Relaxed surfaces of MgSbF5 (Pnma)

Miller indices refer to the conventional cell with roughly a = 7.6 Å, b = 8.1 Å, c = 6.6 Å. A slab's termination, or an adsorbate's site, needn't be the most stable one. Unless it was free, the lattice is the bulk crystal's, which may come from another functional.

A (001) slab (40 F, 8 Mg and 8 Sb atoms), relaxed in r2SCAN:
56
Lattice="7.6367 0 0 0 7.9933 0 0 0 27.2438" pbc="T T F"
F 1.443 1.998 7.221
F 4.315 1.998 7.296
F 2.845 4.081 8.205
F 0.847 5.995 8.184
F 2.845 7.909 8.205
Sb 6.639 1.998 8.365
Sb 2.832 1.998 8.575
Mg 2.743 5.995 8.565
F 6.592 4.035 8.778
F 4.715 5.995 8.762
Mg 6.668 5.995 8.753
F 6.592 7.955 8.778
F 0.389 1.998 9.813
F 5.335 1.998 9.901
F 2.356 5.995 10.584
F 7.155 5.995 10.718
F 2.941 1.998 11.563
F 1.014 0.027 11.663
F 1.014 3.969 11.663
Mg 1.008 1.998 11.819
Sb 4.814 5.995 11.848
Mg 4.84 1.998 11.931
Sb 1.009 5.995 12.102
F 4.855 0.036 12.227
F 4.855 3.961 12.227
F 6.76 1.998 12.338
F 3.347 5.995 13.213
F 6.173 5.995 13.321
F 1.464 1.998 13.923
F 4.29 1.998 14.031
F 0.876 5.995 14.906
F 2.782 4.033 15.017
F 2.782 7.957 15.017
Sb 6.627 1.998 15.142
Mg 2.796 5.995 15.313
Sb 2.823 1.998 15.396
Mg 6.628 5.995 15.425
F 6.623 4.024 15.581
F 6.623 7.966 15.581
F 4.696 5.995 15.681
F 0.481 1.998 16.525
F 5.28 1.998 16.66
F 2.302 5.995 17.343
F 7.247 5.995 17.431
F 1.045 0.038 18.466
Mg 0.969 1.998 18.491
F 2.922 1.998 18.482
F 1.045 3.959 18.466
Mg 4.893 1.998 18.679
Sb 4.805 5.995 18.668
Sb 0.998 5.995 18.879
F 4.792 0.085 19.039
F 4.792 3.912 19.039
F 6.79 1.998 19.06
F 3.322 5.995 19.948
F 6.194 5.995 20.023

A (101) slab (60 F, 12 Mg and 12 Sb atoms), relaxed in r2SCAN:
84
Lattice="7.9933 0 0 0 10.2012 0 0 0 30.2853" pbc="T T F"
F 5.995 0.003 7.465
Sb 1.998 8.541 8.077
F 1.998 0.319 8.38
Mg 5.995 8.628 8.447
F 4.001 8.611 8.468
F 7.989 8.611 8.468
F 1.998 6.149 8.748
F 5.995 6.848 9.024
Sb 5.995 1.978 9.169
F 5.995 3.953 9.318
F 0.109 2.11 9.436
F 3.888 2.11 9.436
Mg 1.998 1.836 9.678
F 1.998 8.395 10.061
F 5.995 9.662 10.134
F 1.998 3.779 10.395
F 4.023 5.525 10.412
F 7.967 5.525 10.412
Mg 5.995 5.608 10.478
Sb 1.998 5.79 10.686
F 1.998 0.784 11.225
F 5.995 1.926 11.213
F 5.995 7.431 11.824
F 0.044 9.124 11.851
F 3.952 9.124 11.851
Mg 1.998 9.237 12.05
Sb 5.995 9.412 12.121
F 5.995 4.574 12.15
F 1.998 7.598 13.048
Mg 5.995 2.907 13.136
Sb 1.998 2.839 13.175
F 4.047 3.066 13.418
F 7.943 3.066 13.418
F 1.998 4.814 13.441
F 1.998 0.148 13.85
F 5.995 1.216 14.098
Sb 5.995 6.399 14.42
F 5.995 8.416 14.509
Mg 1.998 6.495 14.634
F 0.031 6.627 14.791
F 3.966 6.627 14.791
F 5.995 3.894 15.135
F 1.998 2.609 15.15
F 4.028 10.078 15.494
F 7.962 10.078 15.494
Mg 5.995 0.009 15.651
F 1.998 8.288 15.776
Sb 1.998 0.104 15.865
F 1.998 5.287 16.187
F 5.995 6.355 16.435
F 5.995 1.69 16.844
F 0.051 3.438 16.867
F 3.946 3.438 16.867
Mg 1.998 3.597 17.149
Sb 5.995 3.664 17.111
F 5.995 9.106 17.237
F 1.998 1.929 18.135
Sb 1.998 7.292 18.164
Mg 5.995 7.468 18.235
F 4.041 7.581 18.435
F 7.949 7.581 18.435
F 1.998 9.273 18.462
F 1.998 4.577 19.072
F 5.995 5.719 19.06
Sb 5.995 0.714 19.599
Mg 1.998 0.896 19.807
F 0.026 0.978 19.873
F 3.97 0.978 19.873
F 5.995 2.725 19.89
F 1.998 7.043 20.151
F 5.995 8.31 20.224
Mg 5.995 4.668 20.607
F 4.105 4.393 20.849
F 7.884 4.393 20.849
F 1.998 2.55 20.967
Sb 1.998 4.525 21.117
F 1.998 9.857 21.261
F 5.995 0.354 21.538
F 0.004 8.094 21.817
Mg 1.998 8.077 21.838
F 3.993 8.094 21.817
F 5.995 6.184 21.905
Sb 5.995 8.164 22.208
F 1.998 6.5 22.821

A (100) slab (40 F, 8 Mg and 8 Sb atoms), relaxed in r2SCAN with the first 24 atoms held:
56
Lattice="6.7635 0 0 0 7.9933 0 0 0 28.6374" pbc="T T F"
Sb 1.795 1.998 11.494
F 1.399 4.035 11.527
Mg 1.631 5.995 11.518
F 1.399 7.955 11.527
F 3.683 5.995 11.971
F 0.302 1.998 12.848
F 4.781 0.038 13.292
Mg 5.013 1.998 13.301
F 4.781 3.958 13.292
Sb 5.177 5.995 13.325
F 1.291 5.995 13.446
F 2.962 1.998 13.841
F 3.801 5.995 14.797
F 5.473 1.998 15.191
Sb 1.587 1.998 15.312
F 1.983 4.035 15.345
Mg 1.75 5.995 15.337
F 1.983 7.955 15.345
F 6.462 5.995 15.79
F 3.08 1.998 16.666
F 5.365 0.038 17.111
Mg 5.132 1.998 17.119
F 5.365 3.958 17.111
Sb 4.968 5.995 17.144
Sb 1.825 1.998 7.005
F 1.685 4.075 7.31
F 1.685 7.915 7.31
F 3.748 5.995 7.497
F 6.756 1.998 7.576
Mg 1.793 5.995 7.871
F 6.552 5.995 8.068
F 2.787 1.998 8.684
F 5.086 0.168 8.997
F 5.086 3.829 8.997
Sb 4.943 5.995 9.266
Mg 5.304 1.998 9.55
F 2.207 5.995 9.684
F 0.391 1.998 10.104
F 6.423 5.995 10.915
F 4.689 1.998 11.345
F 2.075 5.995 17.293
F 0.34 1.998 17.722
F 6.373 5.995 18.533
F 4.557 1.998 18.953
Mg 1.459 5.995 19.088
Sb 1.82 1.998 19.372
F 1.677 4.164 19.64
F 1.677 7.825 19.64
F 3.977 5.995 19.954
F 0.212 1.998 20.57
Mg 4.971 1.998 20.767
F 3.016 1.998 21.141
F 0.007 5.995 21.061
F 5.079 0.078 21.327
F 5.079 3.919 21.327
Sb 4.938 5.995 21.633
